Relaxed structures: amorphous Sn73Zn27 oxide

A learned potential made each cell by melting and quenching, and DFT then relaxed it at 0 K.

A cell of the glass, with its volume free (O64Sn27Zn10), relaxed in r2SCAN+rVV10:
101
Lattice="10.8256 0 0 0 10.8256 0 0 0 10.8256" pbc="T T T"
O 10.736 7.725 0.037
Zn 5.833 7.295 0.418
O 10.191 10.444 0.353
Sn 8.757 3.251 0.846
O 2.071 9.715 0.938
O 5.237 2.253 1.133
O 3.146 4.07 1.052
O 7.865 1.383 1.163
O 1.018 2.035 1.241
Sn 1.499 7.817 1.341
Zn 5.777 4.467 1.407
O 1.11 5.836 1.439
Zn 3.169 2.183 1.479
O 4.975 10.277 1.651
O 8.714 8.966 1.845
Zn 9.145 0.062 2.071
O 3.304 7.29 2.123
Sn 6.199 0.915 2.349
O 7.475 4.114 2.299
O 6 7.549 2.323
O 9.827 3.282 2.629
Sn 2.848 5.374 2.596
O 9.074 6.369 2.925
Zn 1.422 10.193 2.931
Zn 4.586 8.68 3.02
Sn 0.655 2.253 3.137
O 4.733 4.723 3.09
Sn 7.777 7.774 3.078
O 2.527 1.04 3.182
O 0.711 8.365 3.161
O 7.553 10.639 3.319
O 10.522 0.449 3.422
O 2.029 3.706 3.427
Sn 8.769 4.654 3.819
O 5.146 1.824 3.91
O 2.96 9.302 4.115
O 5.319 10.1 4.413
O 2.256 6.051 4.577
Sn 3.698 0.347 4.66
Sn 5.391 3.704 4.651
O 10.518 4.631 4.91
O 7.072 8.156 4.92
O 7.435 3.649 4.981
Sn 1.645 7.976 4.98
O 0.718 2.189 5.179
Sn 7.176 10.212 5.276
O 8.236 1.27 5.369
Sn 1.714 4.129 5.358
Sn 10.191 0.626 5.524
O 5.383 5.484 5.725
O 8.4 5.933 5.674
O 0.971 10.217 5.701
O 9.142 9.717 5.806
O 3.598 3.615 5.869
O 10.801 7.334 5.946
Sn 6.76 6.763 6.522
O 3.383 0.546 6.615
O 5.788 2.682 6.675
Sn 10.077 5.499 6.69
Sn 7.878 2.633 6.824
O 2.423 8.329 6.879
O 6.497 10.522 7.072
O 0.961 4.321 7.186
Sn 9.803 8.464 7.286
O 9.807 1.476 7.392
Sn 4.883 4.406 7.434
Zn 5.08 0.874 7.517
O 5.322 7.893 7.471
Sn 1.808 10.318 7.527
O 9.202 3.953 7.705
O 7.979 7.883 7.681
O 6.659 5.256 8.002
O 3.543 5.685 8.182
O 10.291 6.554 8.423
O 0.049 9.657 8.377
Sn 0.107 2.901 8.463
Sn 3.58 7.726 8.49
Zn 6.533 9.153 8.519
O 7.385 1.919 8.644
O 1.312 1.218 8.676
O 2.885 9.615 9.043
O 4.42 3.342 9.13
Zn 8.864 0.726 9.205
O 5.284 0.451 9.478
O 8.055 9.879 9.521
Zn 7.697 5.472 9.646
O 1.294 4.161 9.714
Sn 5.932 2.266 10.019
O 4.88 8.49 10.047
O 9.966 2.137 10.122
Sn 3.29 4.897 10.093
O 2.309 6.814 10.079
Sn 0.279 5.84 10.237
O 7.092 3.774 10.576
O 9.423 4.87 10.638
O 7.679 7.2 10.551
Sn 0.966 0.651 10.661
O 2.96 1.07 10.726
Sn 9.009 8.684 10.747
Sn 3.993 10.206 10.696
O 5.049 5.596 10.811

A cell of the glass, with its volume free (O64Sn27Zn10), relaxed in r2SCAN+rVV10:
101
Lattice="10.7638 0 0 0 10.7638 0 0 0 10.7638" pbc="T T T"
Sn 3.543 0.331 0.063
Sn 5.306 3.697 0.078
O 8.256 7.828 0.132
O 6.23 5.565 0.309
O 10.489 9.883 0.408
O 3.667 2.344 0.453
Sn 4.535 6.831 0.534
Sn 6.823 9.163 0.734
Sn 1.461 8.707 0.836
O 3.901 4.94 0.861
Sn 10.287 1.022 1.037
O 0.973 5.492 1.117
Sn 2.267 3.789 1.165
O 5.211 10.642 1.301
O 0.851 2.459 1.435
O 8.701 2.205 1.511
Sn 6.812 1.463 1.62
O 3.17 7.816 1.626
O 2.187 10.567 1.585
Zn 8.938 4.144 1.737
O 5.599 3.03 1.992
O 5.83 7.923 2.142
O 7.697 10.449 2.055
Zn 4.245 9.31 2.577
O 0.725 8.583 2.787
O 10.298 0.509 2.966
O 7.538 4.536 3.063
O 2.474 4.583 3.111
O 10.242 4.19 3.174
Sn 0.826 5.688 3.174
Sn 1.389 10.535 3.505
O 6.715 1.59 3.736
Zn 10.643 2.378 3.691
O 5.205 5.582 3.726
O 9.829 6.516 3.694
Sn 5.847 3.62 3.903
O 8.189 8.673 3.924
O 1.712 1.677 3.989
O 3.188 9.903 4.04
Sn 6.149 7.462 4.115
Sn 7.503 10.533 4.167
Sn 10.109 8.386 4.313
O 5.774 9.55 4.459
Sn 8.702 4.864 4.604
O 1.778 6.583 4.783
O 4.048 3.444 4.907
Sn 3.519 5.547 4.865
O 9.274 2.869 5.081
O 4.37 7.548 5.061
O 0.344 9.927 5.122
O 7.441 6.546 5.309
O 1.168 4.005 5.61
Sn 2.391 2.37 5.679
O 6.81 3.848 5.675
Sn 4.011 9.477 5.807
O 8.346 0.194 5.874
Zn 7.625 2.083 6.17
O 10.154 7.776 6.221
O 3.601 0.748 6.352
O 9.302 5.193 6.467
Zn 10.188 0.085 6.702
Sn 10.346 3.414 6.743
Zn 1.275 7.33 6.662
O 4.224 5.506 6.806
O 0.696 1.664 6.896
Sn 8.467 7.077 7.009
O 2.575 8.754 7.007
O 6.194 1.312 7.336
Zn 6.117 4.744 7.308
O 5.383 9.192 7.291
O 2.877 3.066 7.503
O 8.868 2.181 7.651
O 8.151 8.94 7.943
Sn 4.289 1.693 8.068
O 1.409 5.989 8.079
O 6.728 6.613 8.054
Zn 4.958 7.63 8.305
O 10.735 9.843 8.292
Sn 6.695 10.366 8.283
Sn 3.1 4.91 8.386
Zn 1.895 9.872 8.436
O 10.444 3.932 8.703
O 7.432 4.355 8.8
O 9.396 6.732 8.811
O 4.809 3.648 8.882
Zn 1.049 2.247 8.991
O 2.521 0.979 9.116
O 5.024 0.346 9.386
O 3.9 6.468 9.392
Sn 8.662 2.958 9.475
Sn 9.556 8.904 9.589
Sn 0.292 5.601 9.806
O 10.116 1.643 9.935
O 1.898 4.102 9.892
Sn 7.718 6.085 9.857
O 2.732 9.33 10.139
O 7.737 10.353 10.05
O 0.391 7.594 10.319
O 5.545 8.274 10.257
O 6.826 2.346 10.503
O 9.169 4.833 10.745

A cell of the glass, with its volume free (O64Sn27Zn10), relaxed in r2SCAN+rVV10:
101
Lattice="10.8741 0 0 0 10.8741 0 0 0 10.8741" pbc="T T T"
O 3.813 10.049 0.055
Sn 10.74 10.369 0.238
O 9.047 4.002 0.307
O 6.854 7.565 0.541
O 5.919 3.08 0.61
O 10.15 1.417 0.745
Sn 5.374 8.986 0.695
O 9.741 7.021 0.947
Sn 2.908 0.5 1.171
O 2.469 7.04 1.241
Zn 6.249 5.764 1.286
O 0.688 4.338 1.537
Sn 9.737 5.205 1.742
Sn 8.496 8.551 1.731
Sn 2.599 5.05 1.752
O 6.861 9.898 1.915
Zn 0.387 2.531 2.084
O 10.268 9.679 2.071
O 4.657 5.139 2.174
Sn 4.99 2.875 2.281
O 2.201 9.613 2.27
O 4.63 0.849 2.352
O 1.387 0.997 2.354
O 7.8 5.425 2.356
O 3.026 3.138 2.513
O 4.781 8.445 2.565
Sn 2.886 7.958 3.188
O 10.193 5.899 3.537
Sn 5.675 10.26 3.537
O 2.374 5.958 3.551
O 8.418 8.066 3.594
Sn 0.757 10.29 3.58
O 5.85 3.513 3.868
O 7.039 0.871 4.203
O 0.739 3.111 4.191
Sn 8.206 6.173 4.247
Zn 4.669 5.4 4.263
O 10.068 0.403 4.411
Zn 2.696 2.609 4.411
Zn 0.744 5.092 4.537
O 1.372 8.49 4.522
O 3.981 9.949 4.503
O 8.672 4.168 4.706
O 6.211 6.516 4.694
Sn 7.368 2.763 4.844
O 1.726 0.636 5.052
O 6.69 9.389 5.146
O 3.76 7.368 5.229
O 3.533 4.328 5.426
O 4.093 1.707 5.622
Sn 8.195 10.777 5.617
Sn 0.027 1.916 5.668
O 8.865 1.861 6.023
Sn 5.564 7.934 6.071
O 8.699 6.252 6.182
Sn 3.336 10.784 6.202
O 0.939 5.957 6.281
Sn 2.098 7.531 6.343
O 9.556 9.593 6.381
O 6.486 3.33 6.5
Sn 4.484 3.283 6.79
O 0.04 3.678 6.777
Zn 9.084 4.465 6.761
Zn 8.883 7.82 7.08
O 1.942 9.392 7.066
O 4.582 9.385 7.151
O 7.261 0.358 7.389
O 0.731 1.046 7.435
O 5.715 6.599 7.516
Sn 0.149 9.986 7.685
Sn 1.198 4.814 8.022
O 10.592 8.038 8.041
O 3.392 0.674 8.119
Zn 7.149 2.242 8.08
O 2.78 3.525 8.076
O 2.617 6.612 8.138
O 7.494 8.631 8.187
O 8.64 3.561 8.472
O 5.276 2.845 8.587
Zn 4.483 10.178 8.974
Sn 2.029 1.787 9.063
Sn 6.446 7.187 9.248
Sn 7.873 10.399 9.151
O 9.971 10.85 9.152
O 8.442 6.459 9.263
O 0.556 3.095 9.434
O 0.647 5.886 9.681
O 7.865 1.425 9.833
Zn 7.846 4.692 9.823
Sn 10.134 7.372 9.884
Sn 9.593 2.452 9.993
O 6.135 9.969 9.968
O 6.039 5.31 10.12
Sn 2.525 7.117 10.106
O 4.531 7.731 10.075
Sn 4.593 3.749 10.163
O 0.881 8.585 10.332
O 1.534 0.344 10.425
O 3.117 5.028 10.595
O 3.288 2.181 10.701
O 8.971 9.223 10.687
